Relaxed structures from a DFT study of Ta on Al's site at the intrinsic stacking fault on (111) in Al (Fm-3m)

They can include metastable forms, forms that only their symmetry keeps from distorting, and reference structures, such as a clean host or a free molecule. Many lattices were held, and may come from another functional. Learned potentials proposed many of the starting structures, and made any amorphous part.

A periodic cell with the fault and a point defect at one site (131 Al and 1 Ta atoms), relaxed in r2SCAN:
132
Lattice="8.4618 -4.8854 0 0 9.7708 0 0 0 25.3872" pbc="T T T"
Al 5.64 -3.256 2.279
Al 8.459 -3.256 2.28
Al 4.235 -0.816 2.276
Al 7.05 -0.813 2.279
Al 2.823 1.63 2.28
Al 5.643 1.629 2.279
Al 1.41 4.075 2.276
Al 4.232 4.072 2.279
Al 7.048 4.069 2.276
Al 0 6.512 2.279
Al 2.821 6.512 2.279
Al 1.41 8.954 2.28
Al 2.824 -1.628 4.584
Al 5.644 -1.63 4.585
Al 1.41 0.814 4.603
Al 4.232 0.811 4.584
Al 7.051 0.814 4.575
Al 0.003 3.26 4.584
Al 2.818 3.26 4.584
Al 5.639 3.256 4.585
Al 8.458 3.258 4.584
Al 1.41 5.702 4.585
Al 4.231 5.7 4.575
Al 7.05 5.696 4.584
Al 4.241 -2.446 6.882
Al 7.059 -2.447 6.884
Al 2.825 -0.003 6.917
Al 5.649 -0.007 6.882
Al 1.41 2.448 6.917
Al 4.224 2.439 6.884
Al 7.042 2.439 6.882
Al 0.002 4.896 6.882
Al 2.819 4.896 6.882
Al 5.633 4.879 6.882
Al 8.457 4.883 6.917
Al 1.41 7.336 6.884
Al 1.41 -0.802 9.234
Al 4.275 -0.84 9.177
Al 7.078 -0.822 9.185
Al 0.01 1.623 9.234
Al 2.81 1.623 9.234
Al 5.621 1.61 9.185
Al 8.455 1.655 9.185
Al 7.007 4.046 9.177
Al 1.41 4.122 9.177
Al 4.205 4.064 9.185
Al 2.827 6.54 9.185
Al 5.661 6.495 9.185
Al 2.835 -1.621 11.505
Al 5.641 -1.628 11.493
Al 4.232 0.799 11.505
Al 7.051 0.814 11.498
Al 0.013 3.266 11.505
Al 2.808 3.266 11.505
Al 5.642 3.257 11.493
Al 8.448 3.264 11.505
Al 1.41 5.699 11.493
Al 4.231 5.7 11.498
Al 7.051 5.684 11.505
Ta 1.41 0.814 11.577
Al 8.446 -3.248 13.841
Al 4.28 -0.842 13.847
Al 7.067 -0.817 13.824
Al 2.836 1.638 13.841
Al 5.631 1.616 13.824
Al 8.456 1.643 13.824
Al 7.003 4.043 13.847
Al 1.41 4.127 13.847
Al 4.215 4.069 13.824
Al 2.826 6.529 13.824
Al 5.651 6.502 13.824
Al 1.41 8.938 13.841
Al 2.827 -1.629 16.139
Al 5.649 -1.633 16.147
Al 4.234 0.809 16.139
Al 7.051 0.814 16.137
Al 0.003 3.262 16.139
Al 2.818 3.262 16.139
Al 5.633 3.252 16.147
Al 8.456 3.257 16.139
Al 1.41 5.709 16.147
Al 4.231 5.7 16.137
Al 7.048 5.694 16.139
Al 1.41 0.814 16.167
Al 4.237 -2.446 18.449
Al 7.052 -2.443 18.446
Al 2.83 -0.005 18.439
Al 5.647 -0.003 18.449
Al 4.23 2.442 18.446
Al 7.045 2.439 18.449
Al 1.41 2.453 18.439
Al 0 4.893 18.449
Al 2.821 4.893 18.449
Al 5.635 4.882 18.449
Al 8.453 4.88 18.439
Al 1.41 7.329 18.446
Al 5.642 -3.256 20.755
Al 8.46 -3.256 20.75
Al 4.233 -0.816 20.757
Al 7.051 -0.815 20.755
Al 2.822 1.629 20.75
Al 5.64 1.629 20.755
Al 1.41 4.074 20.757
Al 4.231 4.07 20.755
Al 7.049 4.07 20.757
Al 0.001 6.514 20.755
Al 2.82 6.514 20.755
Al 1.41 8.955 20.75
Al 5.641 -1.628 23.055
Al 8.459 -1.625 23.059
Al 1.41 0.814 23.061
Al 4.235 0.815 23.059
Al 7.051 0.814 23.054
Al 2.823 3.26 23.059
Al 5.641 3.257 23.055
Al 8.46 3.253 23.059
Al 1.41 5.7 23.055
Al 4.231 5.7 23.054
Al 7.048 5.7 23.059
Al 2.822 8.139 23.059
Al 4.231 -2.442 25.361
Al 7.05 -2.442 25.364
Al 2.823 -0.001 25.362
Al 5.641 0 25.361
Al 1.41 2.445 25.362
Al 4.232 2.444 25.364
Al 7.051 2.443 25.361
Al 0 4.885 25.361
Al 2.82 4.885 25.361
Al 5.641 4.885 25.361
Al 8.46 4.884 25.362
Al 1.41 7.326 25.364

A periodic cell with the fault and a point defect at one site (131 Al and 1 Ta atoms), relaxed in r2SCAN:
132
Lattice="8.4618 -4.8854 0 0 9.7708 0 0 0 25.3872" pbc="T T T"
Al 5.641 -3.257 2.271
Al 8.46 -3.261 2.28
Al 4.235 -0.813 2.28
Al 7.056 -0.817 2.281
Al 2.821 1.628 2.296
Al 5.642 1.624 2.28
Al 1.413 4.074 2.28
Al 4.228 4.074 2.28
Al 7.047 4.069 2.281
Al 0 6.514 2.271
Al 2.821 6.519 2.281
Al 1.406 8.957 2.28
Al 2.821 -1.619 4.576
Al 5.652 -1.632 4.576
Al 1.406 0.812 4.609
Al 4.235 0.812 4.609
Al 7.06 0.807 4.576
Al 0.008 3.252 4.576
Al 2.821 3.262 4.609
Al 5.633 3.252 4.576
Al 8.451 3.253 4.576
Al 1.413 5.711 4.576
Al 4.229 5.711 4.576
Al 7.043 5.692 4.576
Al 7.074 -2.459 6.883
Al 4.234 -2.415 6.883
Al 2.821 0.016 6.926
Al 5.679 -0.022 6.878
Al 1.424 2.435 6.926
Al 4.217 2.435 6.926
Al 7.029 2.426 6.883
Al 0.026 4.875 6.883
Al 2.821 4.929 6.878
Al 5.616 4.875 6.883
Al 8.424 4.864 6.878
Al 1.407 7.356 6.883
Al 5.641 -3.257 9.184
Al 1.405 -0.811 9.192
Al 4.236 -0.811 9.192
Al 7.053 -0.815 9.181
Al 0 1.623 9.192
Al 5.641 1.623 9.192
Al 1.415 4.074 9.192
Al 4.226 4.074 9.192
Al 7.05 4.07 9.181
Al 0 6.514 9.184
Al 2.821 6.516 9.181
Ta 2.821 1.628 9.267
Al 7.062 -4.058 11.501
Al 5.624 -1.626 11.501
Al 8.415 -1.601 11.514
Al 1.397 0.807 11.523
Al 4.244 0.807 11.523
Al 7.041 0.828 11.501
Al 2.821 3.272 11.523
Al 5.688 3.284 11.514
Al 1.404 5.684 11.501
Al 4.237 5.684 11.501
Al 0.017 8.145 11.501
Al 2.821 8.088 11.514
Al 5.641 -3.257 13.824
Al 8.456 -3.252 13.824
Al 4.229 -0.821 13.824
Al 7.042 -0.809 13.834
Al 5.647 1.633 13.824
Al 1.403 4.073 13.824
Al 4.238 4.073 13.824
Al 7.061 4.077 13.834
Al 0 6.514 13.824
Al 2.821 6.503 13.834
Al 1.412 8.949 13.824
Al 2.821 1.628 13.856
Al 8.461 -1.628 16.144
Al 1.4 0.808 16.139
Al 4.241 0.808 16.139
Al 2.821 3.269 16.139
Al 5.642 3.258 16.144
Al 2.821 8.141 16.144
Al 5.647 -1.632 16.151
Al 7.057 0.811 16.151
Al 8.456 3.253 16.151
Al 1.41 5.706 16.151
Al 4.231 5.706 16.151
Al 7.046 5.696 16.151
Al 4.229 -2.442 18.448
Al 7.053 -2.441 18.448
Al 2.821 -0.002 18.441
Al 5.643 -0.001 18.449
Al 1.409 2.444 18.441
Al 4.232 2.444 18.441
Al 7.05 2.444 18.448
Al -0.001 4.884 18.448
Al 2.821 4.888 18.449
Al 5.642 4.884 18.448
Al 8.46 4.884 18.449
Al 1.412 7.328 18.448
Al 5.641 -3.257 20.751
Al 8.459 -3.256 20.756
Al 4.232 -0.817 20.756
Al 7.052 -0.814 20.751
Al 2.821 1.628 20.758
Al 5.644 1.629 20.756
Al 1.408 4.073 20.756
Al 4.233 4.073 20.756
Al 7.051 4.071 20.751
Al 0 6.514 20.751
Al 2.821 6.514 20.751
Al 1.41 8.953 20.756
Al 7.052 -4.071 23.055
Al 2.821 -1.629 23.058
Al 5.641 -1.628 23.055
Al 1.409 0.813 23.057
Al 4.232 0.813 23.057
Al 7.051 0.814 23.055
Al 0 3.257 23.058
Al 2.821 3.259 23.057
Al 5.641 3.257 23.058
Al 1.411 5.699 23.055
Al 4.231 5.699 23.055
Al 0 8.143 23.055
Al 7.05 -2.442 25.361
Al 2.821 -0.002 25.36
Al 5.645 -0.002 25.36
Al 8.46 0 25.361
Al 1.408 2.444 25.36
Al 4.233 2.444 25.36
Al 7.052 2.444 25.361
Al 2.821 4.89 25.36
Al 5.643 4.886 25.361
Al 8.458 4.883 25.36
Al 1.411 7.327 25.361
Al 4.23 7.327 25.361

A periodic cell with the fault and a point defect at one site (131 Al and 1 Ta atoms), relaxed in r2SCAN:
132
Lattice="8.4618 -4.8854 0 0 9.7708 0 0 0 25.3872" pbc="T T T"
Al 5.649 -3.261 2.269
Al 1.42 -0.82 2.292
Al 4.242 -0.823 2.272
Al 7.054 -0.801 2.272
Al 0 1.64 2.292
Al 2.813 1.624 2.269
Al 5.628 1.624 2.272
Al 1.408 4.085 2.272
Al 4.22 4.062 2.272
Al 7.041 4.065 2.292
Al 0 6.523 2.269
Al 2.834 6.509 2.272
Al 7.056 -4.074 4.592
Al 2.858 -1.65 4.574
Al 5.666 -1.637 4.58
Al 1.405 0.811 4.592
Al 4.211 0.797 4.58
Al 7.046 0.84 4.58
Al 2.795 3.249 4.58
Al 5.604 3.235 4.574
Al 0 3.3 4.574
Al 1.416 5.725 4.58
Al 4.25 5.682 4.58
Al 0 8.148 4.592
Al 7.055 -2.451 6.891
Al 4.229 -2.442 6.893
Ta 0 0 6.869
Al 2.812 0.001 6.891
Al 5.641 0 6.895
Al 1.407 2.434 6.891
Al 4.233 2.444 6.893
Al 7.057 2.45 6.891
Al 0 4.883 6.893
Al 2.821 4.885 6.895
Al 5.65 4.887 6.891
Al 1.405 7.335 6.891
Al 5.602 -3.234 9.206
Al 1.4 -0.808 9.176
Al 4.21 -0.794 9.199
Al 7.044 -0.843 9.199
Al 0 1.616 9.176
Al 5.67 1.636 9.199
Al 2.86 1.651 9.206
Al 1.418 4.043 9.199
Al 4.252 4.092 9.199
Al 7.062 4.077 9.176
Al 0 6.469 9.206
Al 2.792 6.522 9.199
Al 7.041 -4.065 11.484
Al 2.812 -1.623 11.517
Al 5.63 -1.62 11.518
Al 1.421 0.82 11.484
Al 4.244 0.82 11.518
Al 7.05 0.801 11.518
Al 0 3.247 11.517
Al 2.832 3.265 11.518
Al 5.65 3.262 11.517
Al 1.412 5.686 11.518
Al 4.218 5.705 11.518
Al 0 8.13 11.484
Al 5.64 -3.256 13.837
Al 1.411 -0.815 13.819
Al 4.234 -0.816 13.845
Al 7.052 -0.811 13.845
Al 0 1.629 13.819
Al 2.822 1.629 13.837
Al 5.638 1.627 13.845
Al 1.41 4.074 13.845
Al 4.228 4.069 13.845
Al 7.051 4.071 13.819
Al 0 6.513 13.837
Al 2.824 6.513 13.845
Al 7.051 -4.071 16.141
Al 1.411 0.814 16.141
Al 0 8.142 16.141
Al 2.82 -1.628 16.15
Al 5.641 -1.63 16.151
Al 4.23 0.815 16.151
Al 7.053 0.815 16.151
Al 0 3.257 16.15
Al 2.821 3.256 16.151
Al 5.642 3.257 16.15
Al 1.409 5.7 16.151
Al 4.232 5.7 16.151
Al 4.23 -2.442 18.446
Al 7.049 -2.441 18.448
Al 2.823 0.002 18.448
Al 5.641 0 18.446
Al 1.413 2.444 18.448
Al 4.232 2.443 18.446
Al 7.052 2.44 18.448
Al 0 4.884 18.446
Al 2.821 4.885 18.446
Al 5.639 4.887 18.448
Al 1.41 7.325 18.448
Al 0 0 18.45
Al 5.64 -3.256 20.755
Al 1.412 -0.815 20.754
Al 4.229 -0.814 20.752
Al 7.052 -0.816 20.752
Al 0 1.631 20.754
Al 2.822 1.629 20.755
Al 5.642 1.63 20.752
Al 1.41 4.07 20.752
Al 4.232 4.071 20.752
Al 7.049 4.07 20.754
Al 0 6.513 20.755
Al 2.82 6.515 20.752
Al 7.05 -4.07 23.056
Al 2.823 -1.63 23.054
Al 5.64 -1.629 23.054
Al 1.412 0.815 23.056
Al 4.231 0.815 23.054
Al 7.052 0.814 23.054
Al 0 3.26 23.054
Al 2.821 3.256 23.054
Al 5.639 3.255 23.054
Al 1.409 5.699 23.054
Al 4.231 5.701 23.054
Al 0 8.141 23.056
Al 4.236 -2.445 25.361
Al 7.054 -2.44 25.36
Al 0 0 25.372
Al 2.822 -0.003 25.36
Al 5.641 0 25.354
Al 1.408 2.445 25.36
Al 4.226 2.44 25.361
Al 7.048 2.443 25.36
Al 0 4.891 25.361
Al 2.821 4.885 25.354
Al 5.64 4.882 25.36
Al 1.414 7.329 25.36

A periodic cell with the fault and a point defect at one site (131 Al and 1 Ta atoms), relaxed in r2SCAN:
132
Lattice="8.4618 -4.8854 0 0 9.7708 0 0 0 25.3872" pbc="T T T"
Al 5.641 -3.257 2.28
Al 1.415 -0.807 2.281
Al 4.227 -0.807 2.281
Al 7.052 -0.814 2.281
Al 0.008 1.629 2.281
Ta 2.821 1.628 2.281
Al 5.633 1.629 2.281
Al 1.414 4.064 2.281
Al 4.227 4.064 2.281
Al 7.051 4.071 2.281
Al 0 6.514 2.28
Al 2.821 6.514 2.281
Al 7.072 -4.053 4.591
Al 5.615 -1.62 4.591
Al 8.423 -1.606 4.598
Al 1.415 0.817 4.571
Al 4.227 0.817 4.571
Al 7.031 0.833 4.591
Al 2.821 3.252 4.571
Al 5.68 3.279 4.598
Al 1.405 5.672 4.591
Al 4.236 5.672 4.591
Al 2.821 8.098 4.598
Al 0.026 8.151 4.591
Al 7.041 -2.435 6.902
Al 0.008 0.005 6.905
Al 2.821 -0.011 6.877
Al 5.633 0.005 6.905
Al 8.449 0.005 6.902
Al 1.401 2.448 6.877
Al 4.24 2.448 6.877
Al 7.062 2.451 6.902
Al 2.821 4.876 6.905
Al 5.654 4.891 6.902
Al 1.412 7.315 6.902
Al 4.229 7.315 6.902
Al 5.641 -3.257 9.201
Al 8.461 -3.255 9.196
Al 4.23 -0.816 9.196
Al 7.047 -0.811 9.195
Al 2.821 1.628 9.184
Al 5.642 1.63 9.196
Al 1.408 4.071 9.196
Al 4.233 4.071 9.196
Al 7.056 4.074 9.195
Al 0 6.514 9.201
Al 2.821 6.508 9.195
Al 1.411 8.955 9.196
Al 5.642 -1.628 11.508
Al 8.46 -1.628 11.511
Al 1.408 0.813 11.51
Al 4.233 0.813 11.51
Al 7.051 0.813 11.508
Al 2.821 3.26 11.51
Al 5.643 3.258 11.511
Al 8.461 3.258 11.508
Al 1.411 5.7 11.508
Al 4.23 5.7 11.508
Al 7.052 5.698 11.508
Al 2.821 8.141 11.511
Al 5.641 -3.257 13.829
Al 8.458 -3.256 13.835
Al 4.232 -0.818 13.835
Al 7.052 -0.814 13.831
Al 2.821 1.628 13.841
Al 5.645 1.63 13.835
Al 1.407 4.074 13.835
Al 4.234 4.074 13.835
Al 7.051 4.071 13.831
Al 0 6.514 13.829
Al 2.821 6.514 13.831
Al 1.409 8.953 13.835
Al 7.052 -4.072 16.144
Al 5.641 -1.627 16.144
Al 8.46 -1.628 16.146
Al 1.408 0.813 16.147
Al 4.233 0.813 16.147
Al 7.051 0.814 16.144
Al 2.821 3.259 16.147
Al 5.643 3.258 16.146
Al 1.411 5.699 16.144
Al 4.23 5.699 16.144
Al 0 8.143 16.144
Al 2.821 8.141 16.146
Al 4.231 -2.443 18.443
Al 7.051 -2.442 18.443
Al 2.821 -0.003 18.444
Al 5.644 -0.002 18.442
Al 1.408 2.444 18.444
Al 4.233 2.444 18.444
Al 7.052 2.443 18.443
Al 0 4.885 18.443
Al 2.821 4.889 18.442
Al 5.642 4.885 18.443
Al 8.459 4.884 18.442
Al 1.411 7.328 18.443
Al 5.641 -3.257 20.745
Al 0 6.514 20.745
Al 8.46 -3.26 20.75
Al 4.234 -0.814 20.75
Al 7.056 -0.817 20.752
Al 2.821 1.628 20.764
Al 5.643 1.625 20.75
Al 1.412 4.074 20.75
Al 4.229 4.074 20.75
Al 7.047 4.069 20.752
Al 2.821 6.519 20.752
Al 1.407 8.957 20.75
Al 2.821 -1.621 23.043
Al 5.654 -1.633 23.047
Al 7.062 0.806 23.047
Al 0.007 3.253 23.043
Al 5.634 3.253 23.043
Al 8.449 3.252 23.047
Al 1.412 5.713 23.047
Al 4.229 5.713 23.047
Al 7.041 5.691 23.047
Al 1.4 0.808 23.071
Al 4.241 0.808 23.071
Al 2.821 3.269 23.071
Al 5.681 -0.023 25.349
Al 2.821 4.931 25.349
Al 8.422 4.863 25.349
Al 7.072 -2.461 25.356
Al 4.236 -2.416 25.356
Al 2.821 0.005 25.373
Al 1.415 2.44 25.373
Al 4.227 2.44 25.373
Al 7.031 2.425 25.356
Al 0.026 4.876 25.356
Al 5.615 4.876 25.356
Al 1.405 7.355 25.356

A periodic cell with the fault and a point defect at one site (131 Al and 1 Ta atoms), relaxed in r2SCAN:
132
Lattice="8.4618 -4.8854 0 0 9.7708 0 0 0 25.3872" pbc="T T T"
Al 5.603 -3.235 2.294
Al 1.407 -0.812 2.269
Al 4.211 -0.797 2.286
Al 7.047 -0.84 2.286
Al 0 1.625 2.269
Al 5.666 1.637 2.286
Al 2.859 1.651 2.294
Al 1.415 4.045 2.286
Al 4.251 4.088 2.286
Al 7.055 4.073 2.269
Al 0 6.469 2.294
Al 2.796 6.523 2.286
Al 7.042 -4.066 4.57
Al 2.813 -1.624 4.597
Al 5.628 -1.624 4.594
Al 1.42 0.82 4.57
Al 4.242 0.824 4.594
Al 7.054 0.8 4.594
Al 0 3.248 4.597
Al 2.834 3.262 4.594
Al 5.649 3.261 4.597
Al 1.408 5.685 4.594
Al 4.22 5.709 4.594
Al 0 8.131 4.57
Al 4.225 -2.44 6.894
Al 7.048 -2.442 6.896
Al 0 0 6.881
Al 2.823 0.003 6.896
Al 5.641 0 6.9
Al 1.414 2.443 6.896
Al 4.236 2.446 6.894
Al 7.053 2.44 6.896
Al 0 4.879 6.894
Al 2.821 4.885 6.9
Al 5.639 4.888 6.896
Al 1.409 7.325 6.896
Al 5.639 -3.255 9.197
Al 1.413 -0.816 9.195
Al 4.232 -0.814 9.197
Al 7.051 -0.813 9.197
Al 0 1.632 9.195
Al 2.823 1.63 9.197
Al 5.641 1.628 9.197
Al 1.411 4.072 9.197
Al 4.23 4.071 9.197
Al 7.049 4.07 9.195
Al 0 6.511 9.197
Al 2.821 6.513 9.197
Al 7.05 -4.07 11.507
Al 2.822 -1.63 11.506
Al 5.642 -1.629 11.508
Al 1.412 0.815 11.507
Al 4.23 0.813 11.508
Al 7.051 0.816 11.508
Al 0 3.259 11.506
Al 2.819 3.256 11.508
Al 5.639 3.256 11.506
Al 1.41 5.701 11.508
Al 4.232 5.699 11.508
Al 0 8.141 11.507
Al 5.639 -3.256 13.832
Al 1.412 -0.815 13.831
Al 4.23 -0.813 13.83
Al 7.051 -0.816 13.83
Al 0 1.63 13.831
Al 2.822 1.63 13.832
Al 5.642 1.629 13.83
Al 1.41 4.07 13.83
Al 4.232 4.072 13.83
Al 7.05 4.07 13.831
Al 0 6.512 13.832
Al 2.819 6.514 13.83
Al 7.049 -4.07 16.143
Al 2.823 -1.63 16.141
Al 5.641 -1.628 16.141
Al 1.413 0.816 16.143
Al 4.232 0.814 16.141
Al 7.051 0.813 16.141
Al 0 3.26 16.141
Al 2.821 3.258 16.141
Al 5.639 3.255 16.141
Al 1.411 5.699 16.141
Al 4.23 5.7 16.141
Al 0 8.139 16.143
Al 4.236 -2.446 18.444
Al 7.053 -2.44 18.442
Al 2.823 -0.003 18.442
Al 5.641 0 18.438
Al 1.409 2.446 18.442
Al 4.225 2.44 18.444
Al 7.048 2.442 18.442
Al 0 4.892 18.444
Al 2.821 4.885 18.438
Al 5.639 4.883 18.442
Al 1.414 7.328 18.442
Al 0 0 18.457
Al 5.649 -3.261 20.741
Al 4.242 -0.824 20.744
Al 7.054 -0.8 20.744
Al 2.813 1.624 20.741
Al 5.628 1.624 20.744
Al 1.408 4.085 20.744
Al 4.22 4.062 20.744
Al 0 6.522 20.741
Al 2.834 6.509 20.744
Al 1.42 -0.82 20.768
Al 0 1.64 20.768
Al 7.042 4.066 20.768
Al 2.859 -1.651 23.044
Al 5.603 3.235 23.044
Al 0 3.301 23.044
Al 7.055 -4.073 23.069
Al 5.666 -1.637 23.052
Al 1.407 0.812 23.069
Al 4.211 0.797 23.052
Al 7.047 0.84 23.052
Al 2.796 3.248 23.052
Al 1.415 5.726 23.052
Al 4.251 5.682 23.052
Al 0 8.146 23.069
Al 4.231 -2.443 25.363
Al 7.055 -2.449 25.363
Ta 0 0 25.363
Al 2.813 0 25.363
Al 5.641 0 25.363
Al 1.406 2.436 25.363
Al 4.231 2.443 25.363
Al 7.055 2.449 25.363
Al 0 4.885 25.363
Al 2.821 4.885 25.363
Al 5.649 4.885 25.363
Al 1.406 7.335 25.363
